Relaxed structures: amorphous SiO2/HfO2 with an oxide layer of 75% Pm and 25% Sr

Each slab has the added oxide between SiO2 below and HfO2 above. Learned potentials melted, quenched and relaxed it. DFT then relaxed only its middle, for up to 12 steps.

A slab (Hf24O107Pm6Si24Sr2), relaxed in r2SCAN:
163
Lattice="10.5 0 0 0 10.5 0 0 0 29" pbc="T T F"
O 7.487 4.775 5.011
O 4.785 4.361 5.121
O 6.222 2.207 5.284
O 9.976 4.324 5.445
O 2.153 3.563 5.481
O 9.567 6.902 5.477
Si 6.265 3.812 5.57
O 1.538 8.068 5.697
O 0.274 1.742 5.771
Si 8.825 5.439 5.774
O 6.051 10.086 5.844
O 8.296 1.01 5.937
O 9.984 9.557 5.866
Si 0.625 3.317 6.015
Si 3.409 4.463 6.004
O 2.889 5.972 6.025
O 4.306 8.141 6.101
Si 10.488 8.053 6.215
Si 6.728 1.001 6.268
Si 9.77 0.587 6.358
Si 2.859 7.511 6.465
Si 5.507 8.925 6.847
O 6.395 3.799 7.19
O 8.242 5.737 7.261
O 6.797 7.999 7.285
O 3.838 4.085 7.538
O 0.604 3.731 7.569
O 6.477 1.127 7.895
O 0.049 7.833 7.866
O 9.853 0.628 7.965
O 2.609 7.785 8.049
Si 7.15 6.618 8.078
Si 5.287 4.387 8.2
O 4.895 9.647 8.165
O 5.663 5.964 8.266
Si 1.312 8.297 8.791
O 1.444 9.912 8.914
Si 5.842 0.155 9.001
O 9.03 3.154 9.13
Si 0.152 3.421 9.139
Si 0.326 0.525 9.247
O 7.758 7.205 9.443
O 0.892 2.001 9.537
O 5.198 3.628 9.601
O 7.097 9.877 9.7
O 4.953 1.008 10.042
O 1.302 7.624 10.236
O 0.374 4.456 10.408
Si 7.322 8.43 10.375
Si 8.174 3.411 10.494
Si 5.473 2.43 10.622
O 10.103 10.439 10.608
O 7.458 4.784 10.65
O 7.094 2.18 10.806
O 5.898 8.087 11.076
O 8.579 8.463 11.42
O 9.241 3.066 11.738
Si 1.941 7.563 11.726
Si 9.877 9.365 11.781
O 3.386 8.305 11.905
O 4.793 2.833 12.017
Si 10.431 4.253 12.059
Si 4.944 8.568 12.34
O 1.982 6.148 12.367
O 0.703 8.54 12.415
Sr 6.967 5.796 12.7
O 4.997 10.183 12.665
O 1.062 3.598 12.955
O 9.556 5.318 12.976
Pm 8.316 1.53 13.245
O 9.51 10.045 13.19
O 5.686 7.824 13.544
Si 5.167 3.009 13.593
O 6.756 3.086 13.806
Si 5.067 0.171 14.226
O 4.531 4.357 14.184
Pm 2.179 5.033 14.293
O 4.55 1.708 14.375
Hf 10.449 8.661 14.553
O 6.672 0.224 14.653
O 9.611 1.818 14.914
O 0.846 6.967 14.977
O 3.705 6.637 15.119
O 8.759 7.994 15.144
O 6.878 5.985 15.26
O 4.333 9.681 15.25
Pm 9.236 5.712 15.403
Pm 6.544 8.411 15.667
Hf 5.065 5.491 15.992
O 0.83 9.53 16.031
O 0.67 4.326 16.339
Pm 2.854 8.23 16.325
O 8.307 3.683 16.444
Hf 10.118 2.555 16.603
Pm 6.645 1.571 16.715
O 3.386 4.457 16.691
O 1.232 1.414 17.209
O 5.159 7.241 17.181
O 4.515 1.736 17.464
O 6.323 10.008 17.483
O 9.076 1.003 17.619
O 8.992 6.135 17.788
Hf 1.961 4.668 17.893
O 5.932 4.907 17.904
Hf 0.226 10.147 17.928
O 2.192 6.693 17.976
Hf 7.972 4.436 18.292
Hf 2.908 1.242 18.387
O 9.494 8.747 18.358
O 2.074 9.438 18.514
O 9.751 3.395 18.72
O 7.202 2.644 18.843
O 2.555 3.083 18.973
Hf 5.56 6.634 19.118
O 6.99 8.082 19.442
Hf 5.832 9.764 19.387
Hf 9.016 7.253 19.452
O 4.317 8.297 19.459
Hf 8.965 1.709 19.56
Sr 4.962 3.187 19.607
Hf 2.356 7.674 19.706
O 0.179 0.618 19.811
O 4.139 0.569 19.889
O 7.443 5.686 19.918
O 3.832 5.826 19.919
O 7.411 0.41 20.016
O 0.442 6.715 19.997
O 2.151 4.267 21.588
O 5.653 4.264 21.586
O 9.148 4.266 21.585
O 2.155 9.517 21.592
O 5.648 9.515 21.586
O 9.15 9.515 21.589
O 2.15 1.545 21.784
O 5.648 1.543 21.785
O 9.15 1.542 21.782
O 2.151 6.795 21.782
O 5.651 6.792 21.78
O 9.151 6.794 21.783
Hf 0.4 0.432 22.073
Hf 3.899 0.43 22.074
Hf 7.398 0.431 22.07
Hf 0.4 5.682 22.07
Hf 3.9 5.681 22.069
Hf 7.4 5.681 22.069
Hf 2.15 3.018 23.173
Hf 5.65 3.018 23.173
Hf 9.149 3.018 23.17
Hf 2.152 8.266 23.175
Hf 5.651 8.267 23.171
Hf 9.151 8.267 23.174
O 0.397 4.314 23.544
O 3.901 4.313 23.544
O 7.4 4.315 23.547
O 0.399 9.563 23.548
O 7.397 9.564 23.545
O 0.399 1.873 23.597
O 3.898 1.871 23.599
O 7.4 1.872 23.595
O 0.401 7.121 23.597
O 3.902 7.119 23.595
O 7.401 7.121 23.595
O 3.903 9.562 23.55

A slab (Hf24O107Pm6Si24Sr2), relaxed in r2SCAN:
163
Lattice="10.5 0 0 0 10.5 0 0 0 29" pbc="T T F"
O 8.751 1.072 5.138
O 0.899 1.515 5.255
O 9.747 3.645 5.346
O 7.981 8.925 5.416
O 6.188 0.344 5.616
O 9.071 6.394 5.622
O 3.649 1.097 5.67
Si 9.928 2.061 5.726
Si 7.746 10.481 5.856
O 7.373 4.471 5.995
Si 8.949 4.845 6.127
Si 2.13 1.106 6.254
Si 8.864 7.868 6.297
O 10.311 8.581 6.376
Si 5.07 1.144 6.468
O 5.533 2.681 6.635
O 1.906 10.106 6.83
Si 6.373 3.944 7.145
O 9.815 1.931 7.355
O 2.064 2.247 7.387
O 8.029 0.079 7.461
O 5.334 5.141 7.486
Si 0.784 9.171 7.513
O 9.45 4.824 7.684
O 8.181 7.773 7.782
O 4.922 0.519 7.968
O 1.421 7.861 8.199
Si 9.256 0.728 8.294
O 7.304 3.575 8.439
O 10.433 10.126 8.525
O 3.167 4.187 8.635
Si 8.883 3.526 8.779
Si 4.35 5.271 8.755
O 3.718 6.763 8.834
Si 2.384 2.801 8.85
O 8.846 1.844 9.393
Si 2.277 7.146 9.407
Si 8.092 7.582 9.419
Si 4.394 0.755 9.492
O 1.016 3.016 9.603
O 3.394 1.988 9.753
O 7.45 6.138 9.87
O 3.389 10.061 9.917
O 9.621 7.731 9.987
O 1.478 5.931 10.116
O 7.339 8.877 10.138
O 9.384 4.133 10.198
O 5.132 4.975 10.154
O 5.623 1.152 10.426
O 2.734 7.896 10.8
Si 0.113 3.336 10.897
Si 6.606 5.059 10.873
O 7.012 3.425 11.034
O 0.837 9.505 11.073
Si 2.489 9.46 11.141
Si 10.211 8.357 11.367
Si 6.522 1.93 11.546
O 10.449 1.908 11.623
Si 7.396 9.449 11.711
Si 1.376 5.865 11.771
O 7.5 0.605 11.877
O 0.721 4.378 11.976
O 0.337 7.094 12.202
O 8.899 8.848 12.233
O 6.566 5.734 12.321
O 2.723 5.829 12.647
O 6.294 8.717 12.604
O 3.089 9.803 12.567
O 5.736 2.339 12.916
Si 0.357 1.627 13.174
O 1.904 2.121 13.398
Pm 4.374 7.599 13.402
Pm 3.731 3.522 13.456
O 0.444 0.1 13.731
Pm 8.139 6.632 13.793
O 9.673 2.401 13.971
Hf 2.6 0.224 14.495
O 9.949 5.611 14.48
O 4.393 5.373 14.639
O 4.067 1.536 14.833
O 3.298 8.856 15.003
Pm 6.347 1.779 15.16
O 7.395 4.848 15.15
O 7.153 10.187 15.202
Hf 9.415 3.865 15.257
O 5.991 7.602 15.299
O 8.536 8.041 15.698
Si 7.065 8.732 15.871
Pm 9.835 10.393 15.886
O 1.501 0.552 16.102
O 0.656 3.724 16.093
Sr 1.431 5.96 16.146
Hf 5.685 5.358 16.167
O 8.408 2.358 16.317
O 5.395 3.425 16.591
Sr 4.243 8.468 17.214
O 3.876 6.138 17.425
O 6.883 8.868 17.493
O 6.89 6.175 17.719
O 10.071 6.194 17.736
O 10.082 8.918 17.655
Pm 1.407 2.35 17.763
O 10.064 0.924 17.946
O 6.662 1.069 17.931
O 3.527 1.458 18.074
Hf 8.607 7.586 18.077
Hf 8.487 2.25 18.368
Hf 5.222 2.505 18.453
O 1.839 4.493 18.575
O 9.942 3.465 18.908
O 7.075 3.53 18.955
O 1.838 9.34 19.044
O 4.878 9.413 19.285
O 4.711 4.168 19.408
Hf 0.04 5.274 19.425
Hf 3.325 5.635 19.355
Hf 10.444 10.069 19.395
Hf 6.738 10.186 19.483
Hf 3.247 0.104 19.597
Hf 6.603 5.365 19.553
O 8.476 9 19.592
O 8.529 6.271 19.865
O 8.421 1.07 19.996
O 1.448 1.194 19.974
O 1.574 6.529 20.036
O 5.066 6.614 20.016
O 5.161 1.283 20.084
O 3.283 0.012 21.638
O 6.787 0.011 21.639
O 10.281 0.017 21.64
O 3.281 5.26 21.643
O 6.782 5.262 21.641
O 10.289 5.268 21.646
O 3.284 2.538 21.835
O 6.786 2.538 21.834
O 10.284 2.545 21.832
O 3.284 7.787 21.837
O 6.786 7.788 21.835
O 10.286 7.794 21.834
Hf 1.532 1.427 22.121
Hf 5.034 1.425 22.122
Hf 8.536 1.426 22.124
Hf 1.534 6.675 22.129
Hf 5.034 6.674 22.126
Hf 8.536 6.677 22.125
Hf 3.283 4.01 23.226
Hf 6.785 4.009 23.224
Hf 10.285 4.011 23.227
Hf 3.285 9.261 23.223
Hf 6.786 9.261 23.224
Hf 10.285 9.263 23.225
O 1.533 0.056 23.593
O 5.034 0.053 23.595
O 8.533 0.054 23.599
O 1.532 2.861 23.65
O 5.035 2.861 23.649
O 1.535 5.304 23.605
O 5.033 5.303 23.599
O 8.532 5.303 23.596
O 5.035 8.113 23.649
O 8.536 2.862 23.652
O 1.535 8.115 23.653
O 8.536 8.112 23.652

A slab (Hf24O107Pm6Si24Sr2), relaxed in r2SCAN:
163
Lattice="10.5 0 0 0 10.5 0 0 0 30" pbc="T T F"
O 8.5 3.417 5.196
O 6.526 1.433 5.714
Si 7.221 2.867 6.115
O 3.839 0.305 6.284
O 5.876 3.805 6.328
Si 9.366 3.855 6.585
Si 5.399 0.698 6.68
O 9.153 5.465 6.738
O 0.466 3.497 6.805
O 6.089 9.77 6.948
O 1.533 9.385 7.135
Si 2.679 0.043 7.432
O 3.312 3.668 7.428
O 8.234 2.994 7.468
O 7.688 7.738 7.526
Si 4.943 3.433 7.639
O 1.906 1.447 7.663
Si 1.785 3.06 7.73
O 5.182 1.82 7.871
Si 8.811 6.591 7.858
O 10.291 7.312 8.051
Si 6.584 8.789 8.115
Si 1.046 8.331 8.314
O 5.242 8.067 8.738
O 5.672 4.279 8.819
O 2.461 7.602 8.757
O 3.459 9.999 8.778
O 8.081 5.749 9.056
O 1.367 3.552 9.227
O 7.314 9.8 9.164
Si 3.756 8.474 9.309
O 0.505 9.265 9.528
Si 6.666 5.16 9.795
O 0.047 1.418 10.056
O 9.52 3.916 10.129
O 7.967 1.56 10.163
O 3.362 5.037 10.155
Si 9.333 2.35 10.53
Si 2.313 3.837 10.513
Si 7.792 10.492 10.541
O 5.658 6.17 10.577
Si 0.267 10.399 10.602
O 3.757 7.819 10.805
O 2.953 2.373 10.886
Si 4.099 6.22 11.047
O 7.272 4.435 11.126
O 9.264 10.045 11.209
O 1.593 0.034 11.494
O 4.239 0.18 11.595
Si 8.815 4.353 11.57
Si 2.87 1.025 11.791
O 1.479 4.374 11.78
O 6.817 10.215 11.789
O 9.138 2.804 12.154
Si 5.495 0.24 12.64
O 3.607 5.833 12.553
O 9.317 5.355 12.701
O 5.74 1.838 12.938
Si 2.118 5.276 13.026
O 1.135 6.564 13.165
O 2.729 1.384 13.359
Si 10.088 6.504 13.733
O 9.453 7.921 13.701
Sr 8.692 10.025 13.934
O 5.43 9.954 14.006
O 0.13 1.161 14.095
O 6.122 4.027 14.348
O 2.068 4.351 14.31
Si 1.645 0.777 14.448
Si 6.312 2.387 14.354
Pm 9.882 3.355 14.55
O 7.851 1.883 14.576
O 1.931 9.737 14.783
O 10.155 5.704 15.142
O 6.909 6.488 15.368
Si 6.725 4.926 15.62
O 5.5 1.895 15.683
O 2.119 1.664 15.79
Sr 3.666 3.634 15.871
Pm 4.218 10.302 15.991
O 8.074 4.147 16.055
O 3.818 8.034 16.269
Pm 1.568 8.027 16.404
O 9.987 2.699 16.693
O 5.624 4.812 16.846
O 9.634 0.085 16.976
Pm 7.801 1.684 16.971
Pm 5.795 7.41 17.08
O 6.155 9.855 17.193
Hf 0.768 1.32 17.343
O 9.732 7.814 17.272
O 2.143 10.142 17.401
Pm 9.525 5.554 17.451
O 1.44 5.585 17.777
O 7.413 5.938 18.542
O 1.419 2.822 18.637
Hf 9.507 9.308 18.583
O 7.331 3.083 18.701
O 4.206 3.349 18.807
O 4.267 5.902 18.803
O 4.307 0.583 18.858
O 1.031 8.425 18.915
O 7.607 8.453 18.893
Hf 5.946 4.606 19.047
O 4.341 8.575 19.027
Hf 2.576 4.654 19.094
O 8.008 0.494 19.159
O 0.389 0.464 19.28
Hf 2.644 9.826 19.338
Hf 6.071 9.904 19.287
O 9.646 6.085 19.982
Hf 7.793 7.062 20.337
Hf 4.268 1.985 20.373
Hf 7.656 2.071 20.411
Hf 0.899 2.041 20.459
O 2.386 6.035 20.538
Hf 0.711 7.221 20.479
Hf 4.287 7.159 20.47
O 6.028 5.997 20.641
O 2.569 0.817 20.71
O 5.989 0.858 20.711
O 9.535 2.849 20.823
O 9.523 8.547 20.801
O 2.505 3.375 20.89
O 5.984 3.366 20.853
O 6.036 8.538 20.912
O 2.573 8.53 20.959
O 0.775 2.129 22.557
O 4.273 2.121 22.559
O 7.769 2.125 22.562
O 0.773 7.379 22.558
O 4.274 7.373 22.55
O 7.774 7.377 22.554
O 4.273 4.647 22.746
O 7.775 4.652 22.749
O 0.775 9.905 22.744
O 7.776 9.904 22.747
O 0.773 4.656 22.755
O 4.275 9.9 22.752
Hf 2.521 3.537 23.041
Hf 6.024 3.532 23.04
Hf 9.524 3.539 23.043
Hf 2.524 8.787 23.036
Hf 6.026 8.786 23.036
Hf 9.525 8.788 23.037
Hf 0.776 0.872 24.139
Hf 4.274 0.87 24.143
Hf 7.775 0.87 24.142
Hf 0.775 6.126 24.143
Hf 4.275 6.12 24.134
Hf 7.775 6.123 24.137
O 2.52 2.164 24.515
O 6.02 2.165 24.519
O 9.526 2.164 24.513
O 2.526 7.416 24.509
O 6.023 7.415 24.508
O 9.524 7.417 24.51
O 2.526 4.975 24.566
O 6.024 4.974 24.56
O 9.522 4.976 24.571
O 2.523 10.222 24.565
O 6.027 10.223 24.564
O 9.525 10.222 24.565

A slab (Hf24O107Pm6Si24Sr2), relaxed in r2SCAN:
163
Lattice="10.5 0 0 0 10.5 0 0 0 29" pbc="T T F"
O 1.021 2.878 5.18
O 8.848 3.365 5.159
O 9.662 0.844 5.31
O 3.728 3.622 5.345
O 8.934 8.699 5.307
O 1.872 5.429 5.366
O 8.555 5.945 5.389
O 5.6 1.878 5.648
O 6.349 4.383 5.641
Si 10.038 2.383 5.699
Si 2.183 3.877 5.775
Si 7.954 4.515 5.906
O 3.03 7.819 5.994
Si 8.817 10.15 6.042
Si 5.149 3.364 6.093
Si 9.135 7.288 6.108
O 4.617 9.996 6.162
O 7.244 10.468 6.158
Si 1.817 6.752 6.322
O 0.26 7.228 6.286
Si 5.798 0.552 6.538
Si 4.233 8.568 6.828
O 5.679 7.827 7.024
O 10.024 2.492 7.327
O 2.139 3.711 7.396
O 8.171 4.303 7.521
O 8.223 7.359 7.467
O 9.385 9.998 7.543
O 4.959 3.397 7.721
O 2.187 6.271 7.833
O 5.723 0.973 8.12
Si 6.803 7.678 8.193
Si 9.48 3.697 8.269
O 3.749 8.803 8.343
O 1.15 9.013 8.34
O 0.044 4.913 8.372
Si 1.66 4.864 8.428
Si 10.202 9.527 8.824
Si 5.265 2.341 8.922
O 6.215 6.333 8.996
Si 2.391 8.251 8.978
O 0.077 0.345 9.712
O 9.108 3.097 9.692
O 6.992 8.437 9.653
O 6.454 3.047 9.75
O 9.735 8.338 9.82
O 4.07 1.97 9.95
O 2.171 4.714 9.906
O 7.688 0.849 10.433
Si 7.796 2.418 10.392
Si 6.821 6.85 10.428
O 2.5 7.707 10.4
O 8.047 5.958 10.844
Si 0.551 0.433 11.27
O 2.042 1.053 11.429
Si 3.584 1.658 11.496
Si 9.96 8.218 11.466
Pm 2.212 5.964 11.743
O 5.856 7.195 11.709
O 0.608 9.38 11.8
O 7.993 3.017 11.923
O 0.062 6.743 11.932
Pm 6.672 9.965 11.895
O 10.008 1.302 12.111
O 4.456 0.502 12.218
O 8.616 8.574 12.238
O 3.581 3.065 12.342
Pm 8.961 5.08 12.634
Si 8.779 1.948 12.977
O 7.676 0.88 13.424
Si 6.198 7.159 13.366
O 2.75 7.585 13.438
O 7.375 6.085 13.689
O 6.362 8.672 13.81
O 2.819 5.018 13.879
O 9.473 3.011 13.969
Si 3.405 3.383 13.999
Pm 2.702 9.983 14.046
O 4.977 6.4 14.141
O 2.244 2.41 14.51
Si 3.371 6.508 14.47
O 0.69 10.287 14.728
O 4.787 3.438 14.808
Sr 8.932 8.817 14.869
Pm 0.275 1.722 15.646
Sr 6.201 1.387 15.733
Pm 6.354 5.167 15.911
O 3.694 10.459 15.906
O 8.606 0.294 16.046
O 3.144 6.786 15.98
O 7.835 7.046 16.239
O 7.552 3.328 16.308
O 1.905 1.834 17.571
O 4.566 5.091 17.731
O 1.987 8.721 17.725
O 4.482 1.855 17.807
O 9.785 1.872 17.815
O 1.963 5.13 17.819
O 9.766 8.668 17.774
Hf 3.262 10.374 17.843
O 9.636 5.176 17.907
O 4.467 8.603 17.86
O 7.187 5.254 17.996
Hf 3.078 6.958 18.014
Hf 8.636 10.473 17.966
Hf 8.351 7.034 18.15
Hf 3.093 3.473 18.17
Hf 8.335 3.494 18.177
O 7.193 1.348 18.31
O 7.261 9.059 18.363
Hf 0.612 8.727 19.31
O 1.778 0.022 19.435
Hf 0.614 1.725 19.372
Hf 5.649 1.842 19.43
Hf 0.517 5.213 19.355
Hf 5.758 5.224 19.422
Hf 5.666 8.57 19.427
O 1.672 6.968 19.514
O 1.724 3.425 19.65
O 6.88 3.481 19.638
O 6.882 6.951 19.652
O 4.674 10.469 19.739
O 9.713 0.003 19.792
O 4.346 6.884 19.798
O 9.697 6.987 19.84
O 9.681 3.444 19.867
O 4.347 3.5 19.85
O 0.322 1.717 21.503
O 5.575 1.72 21.523
O 0.322 5.212 21.507
O 5.573 5.218 21.522
O 0.323 8.717 21.505
O 5.575 8.714 21.521
O 3.047 1.716 21.71
O 8.293 1.713 21.707
O 3.048 5.212 21.713
O 8.293 5.214 21.7
O 3.049 8.717 21.712
O 8.294 8.713 21.697
Hf 4.165 3.464 22.008
Hf 9.411 3.464 21.985
Hf 4.165 6.965 22.006
Hf 9.413 6.963 21.985
Hf 4.163 10.467 22.005
Hf 9.411 10.463 21.984
Hf 1.57 1.713 23.093
Hf 6.83 1.712 23.104
Hf 1.574 5.211 23.095
Hf 6.83 5.213 23.102
Hf 1.574 8.714 23.093
Hf 6.831 8.711 23.1
O 0.28 3.463 23.46
O 2.722 3.461 23.529
O 5.535 3.468 23.482
O 7.978 3.465 23.518
O 0.281 6.965 23.459
O 2.72 6.964 23.522
O 5.534 6.965 23.481
O 7.979 6.964 23.516
O 0.278 10.469 23.459
O 2.719 10.464 23.526
O 5.534 10.467 23.477
O 7.978 10.458 23.518

A slab (Hf24O107Pm6Si24Sr2), relaxed in r2SCAN:
163
Lattice="10.5 0 0 0 10.5 0 0 0 30" pbc="T T F"
O 0.058 4.29 5.472
O 0.013 8.662 5.464
O 8.322 10.027 5.543
O 9.067 2.102 5.58
O 1.52 6.485 5.714
O 8.272 7.332 5.737
O 2.605 4.09 5.837
O 2.578 8.879 5.803
O 6.614 1.457 5.861
O 8.034 4.657 5.934
Si 9.26 3.594 6.141
Si 9.034 8.709 6.113
Si 8.101 0.973 6.216
Si 1.323 4.971 6.211
Si 1.286 8.006 6.192
O 4.821 10.1 6.227
O 4.25 2.17 6.321
O 4.728 7.453 6.358
Si 5.319 1.043 6.717
Si 3.852 3.66 6.749
O 4.949 4.838 6.659
Si 8.076 6.075 6.741
Si 3.943 8.838 6.654
Si 5.199 6.271 7.364
O 6.773 6.34 7.625
O 9.126 8.83 7.738
O 8.233 0.871 7.839
O 9.481 3.463 7.758
O 1.112 4.947 7.839
O 9.29 6.03 7.822
O 1.049 8.034 7.804
O 3.565 8.89 8.233
O 5.707 0.946 8.307
O 3.523 3.583 8.309
Si 10.117 4.784 8.462
Si 10.39 8.672 8.74
O 4.507 6.543 8.811
O 0.287 10.202 9.021
Si 7.152 0.854 9.058
O 1.491 1.993 9.086
Si 4.09 7.994 9.492
Si 2.631 3.076 9.586
Si 0.599 0.963 9.937
O 9.925 4.81 10.041
O 10.144 7.81 10.038
O 9.803 1.863 10.316
O 1.919 4.338 10.352
O 5.444 8.367 10.375
O 7.381 0.508 10.508
O 3.596 2.36 10.639
Sr 6.988 6.313 10.791
O 3.154 8.024 10.82
Si 0.611 4.77 11.205
O 1.274 0.465 11.316
Si 10.072 7.527 11.676
Si 9.558 2.36 11.838
Si 4.496 8.293 11.848
O 8.159 3.127 11.877
O 0.622 6.236 11.867
O 8.599 7.138 12.035
O 5.672 2.391 12.169
Si 4.069 2.705 12.171
O 0.212 3.517 12.203
O 3.931 4.36 12.297
O 4.948 6.81 12.406
O 0.024 8.903 12.418
O 6.436 4.822 12.73
Si 0.513 10.441 12.67
O 9.71 1.039 12.79
O 4.634 9.518 12.788
Si 6.875 3.235 12.875
Si 4.903 5.347 13.156
O 3.266 2.019 13.338
O 1.294 0.027 14.02
Pm 7.093 0.18 14.326
O 7.156 2.678 14.315
O 4.71 5.185 14.713
Pm 1.684 3.044 14.77
O 1.955 5.286 14.981
Pm 3.524 10.127 14.951
O 3.842 7.945 15.114
O 5.366 0.873 15.376
O 9.423 6.881 15.584
O 7.129 8.973 15.842
O 10.39 3.783 15.932
Sr 10.43 9.206 15.923
O 8.409 0.728 16.044
Pm 5.371 3.127 16.131
Hf 3.393 6.371 16.078
Hf 0.348 5.756 16.254
O 3.052 2.926 16.412
O 7.226 4.41 16.615
O 1.615 7.371 16.641
O 1.993 10.495 16.569
Pm 7.435 6.775 16.796
Pm 8.681 2.826 17.034
O 5.043 6.119 17.326
Hf 7.143 10.175 17.51
O 6.45 1.794 17.829
O 2.224 5.341 17.872
O 5.338 9.655 18.097
O 10.164 5.956 18.173
O 0.318 9.019 18.288
O 0.807 1.944 18.358
Hf 2.441 3.374 18.4
O 8.031 8.574 18.425
Hf 1.86 0.051 18.473
O 4.461 3.714 18.558
O 8.755 0.532 18.808
Hf 1.423 7.219 18.865
O 7.387 5.925 19.046
O 2.826 8.812 18.964
O 3.429 1.326 19.106
Hf 5.452 5.504 19.207
Hf 5.36 1.991 19.431
O 9.188 3.595 19.359
Hf 9.397 9.164 19.765
Hf 9.86 1.802 19.869
Hf 9.169 5.589 19.913
O 5.053 7.247 19.909
Hf 4.631 9.115 19.898
O 6.321 3.695 20.222
O 10.205 7.392 20.225
O 5.964 0.301 20.338
O 1.931 3.694 20.261
O 0.576 10.488 20.305
O 2.138 6.698 20.617
O 8.377 1.397 21.363
O 3.359 9.726 21.539
O 10.413 5.071 21.648
O 0.332 1.959 21.663
O 8.289 6.244 21.781
O 8.461 9.075 21.837
O 4.872 5.458 21.897
O 5.777 8.832 21.978
Hf 1.38 3.627 22.143
Hf 6.806 0.178 22.246
Hf 1.666 0.282 22.178
Hf 6.364 3.94 22.163
O 5.669 2.018 22.318
Hf 1.272 6.889 22.4
O 0.814 8.858 22.514
O 2.693 2.178 22.67
Hf 6.944 7.362 22.925
Hf 9.364 1.863 23.088
O 2.308 5.084 23.149
O 7.997 3.358 23.21
Hf 9.152 5.171 23.305
Hf 4.152 8.998 23.381
Hf 9.537 9.142 23.547
O 6.874 5.434 23.612
O 2.855 7.412 23.607
O 0.184 0.413 23.699
O 10.46 3.551 23.731
Hf 4.162 5.671 23.712
O 8.186 0.319 23.754
Hf 4.279 1.768 23.751
O 10.236 6.831 23.791
O 2.957 0.06 23.911
O 5.47 0.079 23.872
O 5.241 7.384 24.145
O 4.609 3.719 24.226
O 8.003 8.12 24.318

A slab (Hf24O107Pm6Si24Sr2), relaxed in r2SCAN:
163
Lattice="10.5 0 0 0 10.5 0 0 0 29" pbc="T T F"
O 4.976 3.59 5.118
O 7.311 4.863 5.17
O 5.118 6.359 5.178
O 6.064 8.851 5.23
O 5.819 0.955 5.319
O 8.697 2.614 5.424
O 8.28 0.032 5.451
O 0.345 1.408 5.497
O 3.318 1.573 5.596
Si 5.746 4.946 5.634
O 3.46 8.271 5.833
Si 4.845 2.131 5.87
O 9.864 5.05 5.927
Si 5.002 7.804 5.908
Si 6.719 10.214 5.855
Si 9.296 1.217 6
Si 8.514 4.124 5.982
Si 1.825 1.175 6.174
O 1.703 10.051 6.18
O 1.164 7.209 6.385
Si 2.095 8.552 6.66
Si 0.31 5.913 6.959
O 5.679 4.941 7.267
O 5.481 2.404 7.38
O 1.847 2.175 7.462
O 7.958 3.794 7.478
O 5.318 7.782 7.508
O 6.62 9.999 7.492
O 9.252 0.925 7.63
O 1.253 4.799 7.691
Si 6.4 3.652 7.951
O 9.771 6.56 7.984
O 2.117 8.838 8.258
Si 1.799 3.466 8.441
Si 5.643 9.071 8.441
O 8.858 8.914 8.659
O 4.357 10.012 8.759
Si 9.283 10.464 8.921
O 3.171 3.778 9.13
Si 9.22 7.445 9.245
O 0.428 3.203 9.352
Si 3.025 9.517 9.442
O 6.503 3.87 9.507
Sr 4.455 5.546 9.528
O 0.238 10.201 9.527
O 7.875 6.656 9.809
O 6.205 8.577 9.831
Pm 8.977 4.026 9.971
O 8.479 0.768 10.09
O 2.486 0.322 10.239
O 10.15 7.441 10.551
O 3.379 8.381 10.553
Si 6.818 7.456 10.844
Si 1.042 0.008 10.883
O 1.841 6.562 11.326
O 5.693 6.499 11.424
Si 9.041 1.246 11.559
O 0.178 1.076 11.691
O 10.071 5.038 11.688
O 8.678 2.756 11.82
Si 0.254 6.472 11.773
Si 2.429 8.012 11.851
O 7.665 8.304 11.915
O 1.307 9.25 11.901
O 8.549 0.224 12.696
Si 7.667 9.406 13.106
O 0.246 6.978 13.309
O 3.055 7.787 13.277
O 6.177 9.951 13.429
Pm 4.722 6.107 13.598
Pm 9.784 3.832 13.845
O 7.672 5.384 13.897
O 0.625 2.166 14.284
O 5.333 3.975 14.258
O 8.476 8.915 14.369
O 2.783 5.376 14.576
Pm 10.483 10.445 14.62
Si 6.847 4.256 14.75
O 5.535 7.767 14.745
O 7.799 2.943 14.805
Si 5.45 9.36 14.78
O 4.02 10.194 14.851
Hf 1.499 6.785 15.025
Sr 2.92 3.037 15.256
Pm 8.496 6.914 15.549
O 0.072 5.323 15.568
O 10.484 8.214 15.83
O 2.427 8.435 15.97
O 6.24 9.784 16.116
Si 3.038 9.893 16.132
O 1.822 0.485 16.216
O 9.393 0.936 16.227
O 6.761 4.992 16.221
Pm 7.221 1.381 16.451
O 1.641 3.151 17.396
O 4.257 3.401 17.442
O 1.812 6.448 17.357
O 7.366 7.441 17.452
O 3.986 9.955 17.471
Hf 0.321 1.529 17.628
O 9.621 3.263 17.642
O 9.727 6.549 17.736
Hf 0.513 4.858 17.844
O 4.79 6.653 17.848
Hf 0.545 8.148 17.784
Hf 5.708 4.716 17.941
O 6.861 2.87 18.126
Hf 5.979 8.713 18.081
O 10.369 10.029 18.063
O 7.118 10.491 18.31
O 1.851 1.265 19.066
Hf 3.126 3.086 19.076
Hf 3.229 6.617 19.085
O 2.108 8.427 19.074
Hf 8.335 6.759 19.231
Hf 8.414 3.344 19.25
O 2.002 4.878 19.282
O 7.222 5.086 19.274
Hf 8.71 10.004 19.303
Hf 3.172 10.256 19.323
O 9.472 1.468 19.545
O 4.35 1.41 19.703
O 4.482 4.792 19.677
O 9.781 4.899 19.663
O 9.837 8.239 19.67
O 7.265 8.431 19.691
O 4.575 8.546 19.671
O 3.335 3.15 21.345
O 8.586 3.145 21.344
O 3.337 6.642 21.34
O 8.585 6.647 21.34
O 3.335 10.159 21.337
O 8.584 10.158 21.336
O 0.611 3.148 21.543
O 5.861 3.144 21.534
O 0.608 6.645 21.537
O 5.859 6.641 21.54
O 0.608 10.149 21.533
O 5.857 10.144 21.537
Hf 4.742 1.395 21.826
Hf 9.992 1.398 21.828
Hf 4.742 4.891 21.831
Hf 9.994 4.894 21.831
Hf 4.748 8.393 21.827
Hf 9.995 8.398 21.824
Hf 2.079 3.146 22.931
Hf 7.325 3.142 22.926
Hf 2.08 6.645 22.922
Hf 7.33 6.641 22.925
Hf 2.079 10.149 22.921
Hf 7.33 10.146 22.922
O 3.368 1.398 23.299
O 8.617 1.394 23.301
O 3.37 4.896 23.303
O 8.618 4.896 23.299
O 0.933 8.397 23.345
O 3.372 8.398 23.292
O 8.622 8.399 23.293
O 0.926 1.395 23.355
O 6.175 1.395 23.351
O 0.929 4.899 23.357
O 6.178 4.89 23.355
O 6.183 8.393 23.352
